Relaxed crystal structures

FeTaO4 (Cmmm), relaxed in r2SCAN+U:
{"group": "Cmmm", "cell": {"a": 6.538, "b": 6.71, "c": 3.057}, "sites": [["Fe", "2a", 0, 0, 0], ["Ta", "2c", 0.5, 0, 0.5], ["O", "4h", 0.1996, 0, 0.5], ["O", "4i", 0, 0.3081, 0]]}

FeGa3O6 (Cm), relaxed in r2SCAN+U:
{"group": "Cm", "cell": {"a": 12.351, "b": 3.058, "c": 5.833, "beta": 103.63}, "sites": [["Fe", "2a", 0.3413, 0, 0.686], ["Ga", "2a", 0.6574, 0, 0.3113], ["Ga", "2a", 0.0908, 0, 0.7929], ["Ga", "2a", 0.9099, 0, 0.207], ["O", "2a", 0.1614, 0, 0.1069], ["O", "2a", 0.8354, 0, 0.8939], ["O", "2a", 0.1705, 0, 0.5586], ["O", "2a", 0.824, 0, 0.4291], ["O", "2a", 0.4953, 0, 0.2544], ["O", "2a", 0.5052, 0, 0.7434]]}

Na2FeInO4 (P2/m), relaxed in r2SCAN+U:
{"group": "P2/m", "cell": {"a": 5.449, "b": 3.137, "c": 5.69, "beta": 108.66}, "sites": [["Fe", "1a", 0, 0, 0], ["In", "1e", 0.5, 0.5, 0], ["Na", "1f", 0, 0.5, 0.5], ["Na", "1g", 0.5, 0, 0.5], ["O", "2n", 0.2228, 0.5, 0.2061], ["O", "2m", 0.2488, 0, 0.7898]]}

FeScTa2O8 (P2/m), relaxed in r2SCAN+U:
{"group": "P2/m", "cell": {"a": 9.464, "b": 3.09, "c": 4.726, "beta": 91.53}, "sites": [["Fe", "1a", 0, 0, 0], ["Sc", "1d", 0.5, 0, 0], ["Ta", "2n", 0.2444, 0.5, 0.5009], ["O", "2n", 0.0986, 0.5, 0.1979], ["O", "2n", 0.6044, 0.5, 0.2086], ["O", "2m", 0.1498, 0, 0.6913], ["O", "2m", 0.6614, 0, 0.6881]]}
